Relaxed structures: I4/mcm Nb5Si3(101) on Fm-3m Pd(111)

1 cell of Nb5Si3(101) on 8 of Pd(111), with [1-1-1] along [2-31]; the film is strained by −1.8% and −4.8% in the plane and +3.2% along its normal. The learned potential PET-MAD placed the film on the substrate, for up to three pairs of terminations. DFT then relaxed up to 6 Å on each side of the interface, with the rest of the substrate held and the rest of the film rigid, and the same atoms of each slab alone.

The interface (30 Nb, 48 Pd and 18 Si atoms), relaxed in r2SCAN+rVV10:
96
Lattice="-1.3779 7.1597 0 -6.8894 -2.3866 0 0 0 40.32" pbc="T T F"
Pd -5.509 -1.591 7.323
Pd -6.887 0.795 7.323
Pd -4.131 0.795 7.323
Pd -1.375 0.795 7.323
Pd -5.509 3.182 7.323
Pd -2.753 3.182 7.323
Pd -4.131 5.568 7.323
Pd -1.375 5.568 7.323
Pd -6.888 -0.799 9.578
Pd -4.133 -0.799 9.578
Pd -5.511 1.588 9.578
Pd -2.755 1.588 9.578
Pd -6.888 3.974 9.578
Pd -4.133 3.974 9.578
Pd -1.377 3.974 9.578
Pd -2.755 6.361 9.578
Pd -5.511 0 11.806
Pd -2.756 0 11.806
Pd 0 0 11.806
Pd -6.889 2.387 11.806
Pd -4.134 2.387 11.806
Pd -1.378 2.387 11.806
Pd -5.511 4.773 11.806
Pd -2.756 4.773 11.806
Pd -5.526 -1.581 14.047
Pd -6.902 0.8 14.023
Pd -4.131 0.806 14.042
Pd -5.532 3.187 14.03
Pd -2.771 3.18 14.036
Pd -4.148 5.574 14.034
Pd -1.397 5.572 14.031
Pd -1.379 0.809 14.053
Pd -5.534 1.586 16.249
Pd -4.178 -0.771 16.284
Pd -6.927 -0.73 16.324
Pd -2.753 1.624 16.325
Pd -6.928 3.99 16.267
Pd -4.161 3.976 16.257
Pd -1.43 3.976 16.265
Pd -2.799 6.38 16.264
Pd -6.948 2.26 18.445
Pd -2.83 0.021 18.54
Pd -0.108 0.078 18.482
Pd -4.227 2.325 18.506
Pd -5.453 4.777 18.504
Pd -2.738 4.792 18.565
Pd -5.535 -0.074 18.722
Pd -1.488 2.496 19.538
Nb -6.872 3.884 20.427
Si -3.377 1.249 20.608
Si -6.662 -1.076 20.692
Nb -4.008 3.731 20.673
Nb -2.916 6.541 20.764
Nb -5.956 1.392 20.99
Si -1.528 4.464 21.292
Nb -4.192 -1.019 21.673
Nb -1.62 2.187 22.433
Si -5.645 3.721 22.787
Nb -8.073 4.555 23.027
Nb -3.303 4.608 23.123
Si -6.077 -0.111 23.16
Nb -4.195 1.665 23.346
Si -2.317 -0.042 23.578
Nb -7.266 2.017 23.989
Nb -4.341 -1.308 24.674
Si -2.413 3.088 25.065
Nb -0.515 1.416 25.314
Si -5.528 0.826 25.482
Nb -2.793 5.602 25.481
Nb -4.903 3.349 25.673
Si -7.308 4.157 25.898
Nb -3.087 0.85 26.306
Nb -7.423 1.755 26.983
Si -4.579 5.611 27.395
Nb -5.608 -0.742 27.615
Si -4.981 1.79 27.808
Nb -2.204 6.551 27.808
Nb -3.097 3.584 27.978
Si -1.202 1.904 28.221
Nb -6.194 3.916 28.602
Nb -3.239 0.605 29.275
Si -1.339 4.986 29.693
Nb -6.323 0.924 29.888
Si -4.435 2.741 30.078
Nb -0.301 0.377 30.17
Nb -3.836 5.244 30.273
Si -4.839 -1.071 30.557
Nb -2.026 2.746 30.984
Nb -6.329 3.672 31.575
Si -2.113 0.343 32.034
Nb -4.525 1.115 32.102
Nb -2.077 5.432 32.41
Nb -6.483 -1.122 32.581
Si -7.023 1.361 32.571
Si -3.907 3.616 32.569
Nb -5.13 5.778 33.056

The strained slab of I4/mcm Nb5Si3(101) alone (30 Nb and 18 Si atoms), relaxed in r2SCAN+rVV10:
48
Lattice="-1.3779 7.1597 0 -6.8894 -2.3866 0 0 0 25.92" pbc="T T F"
Nb -6.728 3.958 6.559
Si -6.595 -1.031 7.014
Si -3.45 1.219 7.01
Nb -4.04 3.686 7.015
Nb -1.505 -0.493 7.125
Nb -5.938 1.448 7.515
Si -1.478 4.608 7.563
Nb -4.167 -1.077 8.017
Nb -1.584 2.227 8.594
Si -5.645 3.684 9.102
Nb -8.049 4.502 9.285
Nb -3.287 4.607 9.397
Si -6.069 -0.168 9.505
Nb -4.181 1.649 9.706
Si -2.275 -0.033 9.854
Nb -7.26 1.981 10.325
Nb -4.305 -1.322 10.988
Si -2.421 3.079 11.369
Nb -0.531 1.398 11.607
Si -5.529 0.796 11.809
Nb -2.795 5.592 11.782
Nb -4.905 3.338 11.989
Si -7.31 4.145 12.214
Nb -3.089 0.838 12.621
Nb -7.425 1.743 13.299
Si -4.581 5.599 13.71
Nb -5.61 -0.754 13.931
Si -4.983 1.778 14.123
Nb -2.206 6.539 14.124
Nb -3.099 3.572 14.293
Si -1.204 1.892 14.537
Nb -6.196 3.904 14.918
Nb -3.24 0.593 15.59
Si -1.341 4.974 16.009
Nb -6.325 0.912 16.204
Si -4.436 2.729 16.393
Nb -0.303 0.365 16.485
Nb -3.838 5.232 16.589
Si -4.841 -1.083 16.873
Nb -2.028 2.735 17.299
Nb -6.331 3.66 17.89
Si -2.115 0.331 18.349
Nb -4.527 1.103 18.417
Nb -2.079 5.42 18.726
Nb -6.485 -1.134 18.897
Si -7.024 1.349 18.886
Si -3.909 3.605 18.885
Nb -5.131 5.766 19.371

The interface (30 Nb, 48 Pd and 18 Si atoms), relaxed in r2SCAN+rVV10:
96
Lattice="-1.3779 7.1597 0 -6.8894 -2.3866 0 0 0 40.32" pbc="T T F"
Pd -5.509 -1.591 7.17
Pd -6.887 0.795 7.17
Pd -4.131 0.795 7.17
Pd -1.375 0.795 7.17
Pd -5.509 3.182 7.17
Pd -2.753 3.182 7.17
Pd -4.131 5.568 7.17
Pd -1.375 5.568 7.17
Pd -6.888 -0.799 9.425
Pd -4.133 -0.799 9.425
Pd -5.511 1.588 9.425
Pd -2.755 1.588 9.425
Pd -6.888 3.974 9.425
Pd -4.133 3.974 9.425
Pd -1.377 3.974 9.425
Pd -2.755 6.361 9.425
Pd -5.511 0 11.653
Pd -2.756 0 11.653
Pd 0 0 11.653
Pd -6.889 2.387 11.653
Pd -4.134 2.387 11.653
Pd -1.378 2.387 11.653
Pd -5.511 4.773 11.653
Pd -2.756 4.773 11.653
Pd -5.522 -1.591 13.887
Pd -6.906 0.791 13.892
Pd -4.152 0.801 13.87
Pd -1.383 0.79 13.886
Pd -5.524 3.19 13.888
Pd -2.761 3.193 13.872
Pd -4.146 5.583 13.887
Pd -1.389 5.57 13.887
Pd -6.905 -0.792 16.146
Pd -4.172 -0.763 16.122
Pd -5.562 1.59 16.119
Pd -2.777 1.616 16.066
Pd -6.95 3.986 16.126
Pd -4.146 4.013 16.107
Pd -1.432 4.025 16.149
Pd -2.782 6.362 16.167
Pd -2.737 0.053 18.345
Pd -4.162 2.397 18.29
Pd -1.359 2.435 18.307
Pd -5.575 4.734 18.284
Pd -6.86 2.385 18.432
Pd -0.061 0.059 18.493
Pd -5.506 -0.008 18.563
Pd -2.748 4.821 19.146
Si -4.616 3.646 20.317
Si -0.856 3.659 20.323
Nb -3.809 -1.053 20.407
Nb -2.761 1.916 20.483
Si -1.317 -0.163 20.744
Nb -7.163 3.917 20.695
Nb -5.343 1.241 21.229
Nb -2.736 4.667 22.03
Si -5.382 -1.058 22.517
Nb -0.908 2.135 22.548
Si -7.174 2.259 22.738
Nb -3.026 -0.152 22.754
Nb -5.287 4.045 22.967
Si -3.374 2.39 23.207
Nb -1.486 6.761 23.619
Nb -5.413 1.098 24.263
Si -3.509 5.479 24.698
Nb -1.599 3.806 24.906
Nb -2.494 0.847 25.085
Si -6.614 3.216 25.099
Nb -4.617 -1.415 25.273
Si -7.009 -0.608 25.511
Nb -4.167 3.245 25.918
Nb -1.613 6.536 26.596
Si -4.281 0.846 27.007
Nb -6.687 1.653 27.228
Nb -1.905 1.786 27.421
Si -6.06 4.184 27.42
Nb -4.182 5.99 27.614
Si -2.28 4.311 27.839
Nb -5.889 -0.842 28.221
Nb -4.314 2.996 28.891
Si -1.021 0.247 29.327
Nb -7.396 3.327 29.515
Nb -1.366 2.782 29.749
Si -5.524 5.138 29.699
Nb -3.52 0.469 29.92
Si -5.909 1.324 30.188
Nb -3.109 5.173 30.57
Nb -6.045 -1.117 31.211
Si -3.195 2.713 31.521
Nb -5.608 3.564 31.735
Nb -1.765 0.689 32.112
Nb -0.735 3.708 32.192
Si -3.685 -1.082 32.305
Si -1.198 6.206 32.504
Nb -4.846 1.109 32.702
Nb -3.18 4.709 33.211

The strained slab of I4/mcm Nb5Si3(101) alone (30 Nb and 18 Si atoms), relaxed in r2SCAN+rVV10:
48
Lattice="-1.3779 7.1597 0 -6.8894 -2.3866 0 0 0 25.92" pbc="T T F"
Si -4.63 3.598 6.48
Nb -3.692 -1.058 6.59
Nb -2.665 1.968 6.623
Si -0.745 3.697 6.61
Nb -7.094 3.883 7.004
Si -1.253 -0.116 7.091
Nb -5.228 1.251 7.534
Nb -2.723 4.612 8.04
Si -5.342 -1.107 8.679
Nb -0.885 2.073 8.774
Nb -3.012 -0.19 8.948
Si -7.181 2.211 8.935
Nb -5.281 3.999 9.168
Si -3.353 2.359 9.352
Nb -1.481 6.735 9.789
Nb -5.398 1.076 10.465
Si -3.502 5.446 10.893
Nb -1.597 3.769 11.068
Nb -2.491 0.819 11.271
Si -6.619 3.185 11.293
Nb -4.609 -1.438 11.469
Si -7.008 -0.637 11.702
Nb -4.166 3.216 12.11
Nb -1.612 6.507 12.787
Si -4.28 0.817 13.199
Nb -6.686 1.624 13.419
Nb -1.904 1.757 13.612
Si -6.059 4.156 13.611
Nb -4.181 5.962 13.805
Si -2.279 4.282 14.031
Nb -5.888 -0.871 14.412
Nb -4.313 2.967 15.083
Si -1.02 0.219 15.518
Nb -7.395 3.299 15.707
Nb -1.365 2.754 15.941
Si -5.523 5.109 15.89
Nb -3.519 0.441 16.111
Si -5.908 1.295 16.379
Nb -3.108 5.144 16.761
Nb -6.044 -1.145 17.402
Si -3.193 2.685 17.712
Nb -5.607 3.536 17.926
Nb -1.764 0.661 18.304
Nb -0.734 3.679 18.384
Si -3.684 -1.111 18.496
Si -1.197 6.178 18.695
Nb -4.845 1.081 18.893
Nb -3.179 4.68 19.402

The interface (30 Nb, 48 Pd and 18 Si atoms), relaxed in r2SCAN+rVV10:
96
Lattice="-1.3779 7.1597 0 -6.8894 -2.3866 0 0 0 40.32" pbc="T T F"
Pd -5.509 -1.591 7.291
Pd -6.887 0.795 7.291
Pd -4.131 0.795 7.291
Pd -1.375 0.795 7.291
Pd -5.509 3.182 7.291
Pd -2.753 3.182 7.291
Pd -4.131 5.568 7.291
Pd -1.375 5.568 7.291
Pd -6.888 -0.799 9.546
Pd -4.133 -0.799 9.546
Pd -5.511 1.588 9.546
Pd -2.755 1.588 9.546
Pd -6.888 3.974 9.546
Pd -4.133 3.974 9.546
Pd -1.377 3.974 9.546
Pd -2.755 6.361 9.546
Pd -5.511 0 11.774
Pd -2.756 0 11.774
Pd 0 0 11.774
Pd -6.889 2.387 11.774
Pd -4.134 2.387 11.774
Pd -1.378 2.387 11.774
Pd -5.511 4.773 11.774
Pd -2.756 4.773 11.774
Pd -5.522 -1.562 14.016
Pd -6.908 0.807 13.976
Pd -4.11 0.775 13.974
Pd -1.389 0.793 14.034
Pd -5.516 3.214 14.003
Pd -2.793 3.165 14.014
Pd -4.128 5.548 14.044
Pd -1.384 5.586 13.999
Pd -5.439 1.581 16.105
Pd -6.914 4.046 16.232
Pd -1.493 3.974 16.163
Pd -4.118 -0.793 16.264
Pd -6.956 -0.739 16.265
Pd -2.794 1.599 16.336
Pd -2.764 6.367 16.306
Pd -4.161 3.959 16.403
Pd -6.869 2.211 18.122
Pd -5.512 0.05 18.455
Pd -2.743 0.1 18.601
Pd -0.075 0.202 18.577
Pd -5.494 4.843 18.577
Pd -1.556 2.498 18.652
Pd -2.764 4.886 18.722
Pd -4.226 2.425 19.359
Nb -7.02 3.403 20.113
Nb -4.204 -0.427 20.647
Nb -7.103 -0.2 20.857
Si -2.14 3.996 20.856
Nb -2.748 6.583 20.992
Si -5.379 1.722 21.305
Nb -4.681 4.264 21.553
Si -7.092 5.127 22.035
Nb -2.887 1.86 22.152
Nb -7.283 2.63 22.861
Si -3.068 -0.614 23.142
Nb -5.485 0.196 23.509
Nb -0.745 0.284 23.602
Si -4.839 2.701 23.645
Nb -2.981 4.522 23.855
Si -1.091 2.819 24.119
Nb -6.022 4.844 24.505
Nb -3.12 1.494 25.141
Si -1.184 5.912 25.529
Nb -6.177 1.833 25.782
Nb -7.076 -1.121 25.976
Si -4.298 3.641 25.976
Nb -3.672 6.171 26.168
Si -4.699 -0.182 26.394
Nb -1.856 3.671 26.801
Nb -6.192 4.576 27.479
Si -1.97 1.272 27.89
Nb -4.372 2.076 28.11
Nb -6.489 -0.174 28.305
Si -3.745 4.61 28.274
Nb -1.872 6.411 28.491
Si -6.861 2.346 28.691
Nb -3.592 -0.439 29.092
Nb -1.999 3.456 29.781
Si -5.632 -1.745 30.194
Nb -5.079 3.781 30.368
Nb -5.972 0.813 30.626
Si -3.192 5.59 30.607
Nb -1.221 0.954 30.78
Si -3.635 1.726 30.895
Nb -7.631 3.158 31.491
Nb -3.777 -0.622 32.068
Nb -3.254 3.855 32.535
Si -0.837 3.139 32.581
Nb -6.29 -1.353 32.879
Si -2.716 6.443 32.942
Nb -5.287 1.688 32.965
Si -5.718 4.177 33.062

The strained slab of I4/mcm Nb5Si3(101) alone (30 Nb and 18 Si atoms), relaxed in r2SCAN+rVV10:
48
Lattice="-1.3779 7.1597 0 -6.8894 -2.3866 0 0 0 25.92" pbc="T T F"
Nb -7.152 3.109 6.493
Nb -4.097 -0.433 7.016
Si -2.215 4.017 7.256
Si -5.298 1.745 7.429
Nb -2.744 6.506 7.522
Nb -7.174 -0.054 7.562
Nb -4.702 4.251 7.964
Si -7.124 5.081 8.167
Nb -2.91 1.786 8.502
Nb -7.234 2.653 9.16
Si -3.03 -0.646 9.563
Nb -5.437 0.191 9.778
Nb -0.685 0.268 9.948
Si -4.818 2.682 10.009
Nb -2.945 4.48 10.21
Si -1.046 2.788 10.382
Nb -6.011 4.835 10.835
Nb -3.076 1.499 11.493
Si -1.16 5.908 11.891
Nb -6.157 1.827 12.117
Nb -7.055 -1.127 12.311
Si -4.278 3.635 12.311
Nb -3.652 6.165 12.503
Si -4.678 -0.187 12.728
Nb -1.836 3.666 13.136
Nb -6.171 4.57 13.813
Si -1.95 1.267 14.225
Nb -4.352 2.071 14.444
Nb -6.469 -0.179 14.64
Si -3.725 4.605 14.608
Nb -1.851 6.406 14.826
Si -6.841 2.34 15.025
Nb -3.571 -0.445 15.427
Nb -1.979 3.45 16.115
Si -5.612 -1.751 16.528
Nb -5.059 3.775 16.703
Si -3.172 5.584 16.942
Nb -5.952 0.807 16.961
Nb -1.201 0.949 17.115
Si -3.615 1.72 17.23
Nb -7.61 3.153 17.826
Nb -3.756 -0.628 18.403
Si -0.817 3.133 18.916
Nb -3.234 3.85 18.87
Nb -6.27 -1.359 19.213
Nb -5.267 1.683 19.299
Si -2.695 6.437 19.277
Si -5.698 4.171 19.397
